Relaxed structures: Fm-3m NaCl(100) on R-3m Ba3Nb2O8(01-12)

6 cells of NaCl(100) on 2 of Ba3Nb2O8(01-12), with [011] along [01-1-1]; the film is strained by +2.0% and +0.8% in the plane and −0.3% along its normal. The learned potential PET-MAD placed the film on the substrate, for up to three pairs of terminations. DFT then relaxed up to 6 Å on each side of the interface, with the rest of the substrate held and the rest of the film rigid, and the same atoms of each slab alone.

The interface (24 Ba, 42 Cl, 42 Na, 16 Nb and 64 O atoms), relaxed in r2SCAN+rVV10:
188
Lattice="0 7.9162 0 -12.0121 0 0 0 0 51.2" pbc="T T F"
O -6.554 5.894 6.887
O -0.548 5.894 6.887
Ba -8.877 4.947 7.463
Ba -2.871 4.947 7.463
O -6.55 0.85 7.854
O -0.544 0.85 7.854
Nb -6.055 7.051 8.22
Nb -0.049 7.051 8.22
O -10.221 6.821 8.688
O -4.215 6.821 8.688
O -10.353 3.398 9.052
O -4.347 3.398 9.052
O -7.542 3.591 9.184
O -1.536 3.591 9.184
Ba -8.752 1.135 9.33
Ba -2.746 1.135 9.33
O -7.221 6.671 9.632
O -1.215 6.671 9.632
Nb -11.928 3.256 10.036
Nb -5.923 3.256 10.036
O -6.07 1.651 10.934
O -0.064 1.651 10.934
Ba -8.991 5.156 11.079
Ba -2.985 5.156 11.079
O -11.775 4.549 11.352
O -5.769 4.549 11.352
O -9.079 7.822 11.688
O -3.073 7.822 11.688
Ba -6.01 7.215 12.043
Ba -0.004 7.215 12.043
O -8.968 2.883 12.244
O -2.962 2.883 12.244
Nb -9.009 1.216 13.009
Nb -3.003 1.216 13.009
O -10.517 5.683 13.721
O -7.501 5.683 13.721
O -4.511 5.683 13.721
O -1.495 5.683 13.721
Ba -6.006 3.359 13.893
Ba 0 3.359 13.893
O -10.517 1.036 14.065
O -7.501 1.036 14.065
O -4.511 1.036 14.065
O -1.495 1.036 14.065
Nb -9.009 5.503 14.777
Nb -3.003 5.503 14.777
O -9.009 3.849 15.583
O -3.003 3.849 15.583
Ba -6.006 7.45 15.757
Ba 0 7.45 15.757
O -9.009 6.827 16.069
O -3.003 6.827 16.069
O -6.006 2.17 16.393
O 0 2.17 16.393
Ba -9.009 1.547 16.705
Ba -3.003 1.547 16.705
O -6.006 5.148 16.879
O 0 5.148 16.879
Nb -6.006 3.494 17.685
Nb 0 3.494 17.685
O -10.504 0.045 18.397
O -7.514 0.045 18.397
O -4.498 0.045 18.397
O -1.508 0.045 18.397
Ba -9.009 5.638 18.569
Ba -3.003 5.638 18.569
O -10.504 3.314 18.741
O -7.514 3.314 18.741
O -4.498 3.314 18.741
O -1.508 3.314 18.741
Nb -6.006 7.781 19.453
Nb 0 7.781 19.453
O -11.985 6.093 20.15
O -6.002 6.125 20.238
Ba -9.033 1.768 20.469
Ba -2.952 1.832 20.461
O -11.998 1.15 20.782
O -6.068 1.204 20.76
O -8.854 4.477 21.092
O -3.127 4.468 21.084
Ba -11.913 3.878 21.37
Ba -5.976 3.853 21.367
O -3.206 7.416 21.525
O -8.683 7.407 21.769
Nb -3.037 5.791 22.376
Nb -8.911 5.712 22.476
O -10.243 2.31 22.865
O -1.427 2.398 23.008
Ba -6.042 7.858 23.076
O -10.589 5.567 23.238
O -1.381 5.646 23.178
Ba -11.95 0.027 23.267
O -4.48 2.183 23.288
O -4.57 5.551 23.399
O -7.384 5.381 23.482
O -7.392 2.058 23.997
Nb -2.822 2.044 24.178
Nb -9.241 2.048 24.411
O -2.412 0.391 24.851
O -9.943 0.453 25.007
Ba -5.759 3.942 24.997
Ba -0.132 4.236 24.953
O -2.748 3.404 25.407
O -9.763 3.413 25.511
Na -2.34 7.871 27.106
Na -10.211 7.852 27.224
Cl -0.297 1.986 27.515
Cl -4.494 5.708 27.536
Cl -0.313 5.894 27.529
Cl -4.56 1.838 27.584
Na -2.503 3.741 27.639
Cl -8.185 5.756 27.645
Na -10.052 3.73 27.716
Cl -8.15 1.771 27.78
Na -6.337 7.716 27.845
Na -6.431 3.78 28.169
Na -0.307 1.833 30.331
Cl -2.32 7.793 30.337
Cl -10.307 3.833 30.447
Cl -2.327 3.83 30.402
Na -4.267 5.83 30.442
Na -0.31 5.837 30.363
Cl -10.331 7.786 30.39
Na -8.348 1.793 30.51
Na -4.287 1.811 30.452
Na -8.359 5.846 30.459
Cl -6.29 7.758 30.526
Cl -6.293 3.83 30.656
Cl -8.314 1.847 33.238
Cl -4.31 1.847 33.238
Cl -0.306 1.847 33.238
Na -10.316 3.826 33.238
Na -6.312 3.826 33.238
Na -2.308 3.826 33.238
Cl -8.314 5.805 33.238
Cl -4.31 5.805 33.238
Cl -0.306 5.805 33.238
Na -10.316 7.784 33.238
Na -6.312 7.784 33.238
Na -2.308 7.784 33.238
Na -8.314 1.847 36.004
Na -4.31 1.847 36.004
Na -0.306 1.847 36.004
Cl -10.316 3.826 36.004
Cl -6.312 3.826 36.004
Cl -2.308 3.826 36.004
Na -8.314 5.805 36.004
Na -4.31 5.805 36.004
Na -0.306 5.805 36.004
Cl -10.316 7.784 36.004
Cl -6.312 7.784 36.004
Cl -2.308 7.784 36.004
Cl -8.314 1.847 38.771
Cl -4.31 1.847 38.771
Cl -0.306 1.847 38.771
Na -10.316 3.826 38.771
Na -6.312 3.826 38.771
Na -2.308 3.826 38.771
Cl -8.314 5.805 38.771
Cl -4.31 5.805 38.771
Cl -0.306 5.805 38.771
Na -10.316 7.784 38.771
Na -6.312 7.784 38.771
Na -2.308 7.784 38.771
Cl -10.315 3.825 41.525
Cl -6.311 3.825 41.525
Cl -2.307 3.825 41.525
Cl -10.315 7.783 41.525
Cl -6.311 7.783 41.525
Cl -2.307 7.783 41.525
Na -8.303 1.852 41.556
Na -4.299 1.852 41.556
Na -0.295 1.852 41.556
Na -8.303 5.81 41.556
Na -4.299 5.81 41.556
Na -0.295 5.81 41.556
Na -10.313 3.825 44.252
Na -6.309 3.825 44.252
Na -2.305 3.825 44.252
Na -10.313 7.783 44.252
Na -6.309 7.783 44.252
Na -2.305 7.783 44.252
Cl -8.312 1.844 44.355
Cl -4.308 1.844 44.355
Cl -0.304 1.844 44.355
Cl -8.312 5.802 44.355
Cl -4.308 5.802 44.355
Cl -0.304 5.802 44.355

The strained slab of Fm-3m NaCl(100) alone (42 Cl and 42 Na atoms), relaxed in r2SCAN+rVV10:
84
Lattice="0 7.9162 0 -12.0121 0 0 0 0 30.24" pbc="T T F"
Cl -8.296 1.863 6.775
Cl -4.291 1.864 6.774
Cl -0.286 1.865 6.771
Cl -8.296 5.821 6.776
Cl -4.291 5.822 6.773
Cl -0.287 5.821 6.777
Na -10.291 3.843 6.877
Na -6.297 3.842 6.88
Na -2.288 3.843 6.876
Na -10.297 7.801 6.88
Na -6.288 7.799 6.876
Na -2.29 7.805 6.876
Na -8.297 1.863 9.561
Na -4.291 1.865 9.562
Na -0.286 1.864 9.561
Cl -10.299 3.842 9.6
Cl -6.295 3.843 9.597
Cl -2.292 3.842 9.599
Na -8.291 5.826 9.563
Na -4.293 5.822 9.562
Na -0.288 5.821 9.563
Cl -10.299 7.801 9.599
Cl -6.294 7.801 9.597
Cl -2.289 7.802 9.597
Cl -8.3 1.866 12.353
Cl -4.296 1.866 12.353
Cl -0.292 1.866 12.353
Na -10.302 3.845 12.353
Na -6.298 3.845 12.353
Na -2.294 3.845 12.353
Cl -8.3 5.824 12.353
Cl -4.296 5.824 12.353
Cl -0.292 5.824 12.353
Na -10.302 7.803 12.353
Na -6.298 7.803 12.353
Na -2.294 7.803 12.353
Na -8.3 1.866 15.119
Na -4.296 1.866 15.119
Na -0.292 1.866 15.119
Cl -10.302 3.845 15.119
Cl -6.298 3.845 15.119
Cl -2.294 3.845 15.119
Na -8.3 5.824 15.119
Na -4.296 5.824 15.119
Na -0.292 5.824 15.119
Cl -10.302 7.803 15.119
Cl -6.298 7.803 15.119
Cl -2.294 7.803 15.119
Cl -8.3 1.866 17.886
Cl -4.296 1.866 17.886
Cl -0.292 1.866 17.886
Na -10.302 3.845 17.886
Na -6.298 3.845 17.886
Na -2.294 3.845 17.886
Cl -8.3 5.824 17.886
Cl -4.296 5.824 17.886
Cl -0.292 5.824 17.886
Na -10.302 7.803 17.886
Na -6.298 7.803 17.886
Na -2.294 7.803 17.886
Cl -10.301 3.844 20.64
Cl -6.297 3.844 20.64
Cl -2.293 3.844 20.64
Cl -10.301 7.802 20.64
Cl -6.297 7.802 20.64
Cl -2.293 7.802 20.64
Na -8.288 1.871 20.671
Na -4.284 1.871 20.671
Na -0.28 1.871 20.671
Na -8.288 5.829 20.671
Na -4.284 5.829 20.671
Na -0.28 5.829 20.671
Na -10.299 3.844 23.367
Na -6.295 3.844 23.367
Na -2.291 3.844 23.367
Na -10.299 7.802 23.367
Na -6.295 7.802 23.367
Na -2.291 7.802 23.367
Cl -8.297 1.863 23.47
Cl -4.293 1.863 23.47
Cl -0.289 1.863 23.47
Cl -8.297 5.821 23.47
Cl -4.293 5.821 23.47
Cl -0.289 5.821 23.47
